Relaxed surfaces of KS3Zr2 (P-3m1)

Miller indices refer to the conventional cell with roughly a = 3.7 Å, c = 10.8 Å. A slab's termination, or an adsorbate's site, needn't be the most stable one. Unless it was free, the lattice is the bulk crystal's, which may come from another functional.

A (0001) slab (4 K, 12 S and 8 Zr atoms), relaxed in r2SCAN with the first 14 atoms held:
24
Lattice="3.7854 0 0 0 6.5565 0 0 0 35.9467" pbc="T T F"
S 0 0 12.877
S 1.893 3.278 12.877
Zr 0 2.186 14.228
Zr 1.893 5.464 14.228
S 1.893 1.093 15.753
S 0 4.371 15.753
K 0 0 17.973
K 1.893 3.278 17.973
S 0 2.186 20.193
S 1.893 5.464 20.193
Zr 1.893 1.093 21.719
Zr 0 4.371 21.719
S 0 0 23.07
S 1.893 3.278 23.07
K 0 6.5 7.993
S 0 2.193 9.972
S 1.893 5.449 10.037
Zr 1.893 1.155 11.506
Zr 0 4.297 11.498
Zr 0 2.123 24.441
Zr 1.893 5.538 24.449
S 0 4.385 25.91
S 1.893 1.085 25.975
K 1.893 3.334 27.954
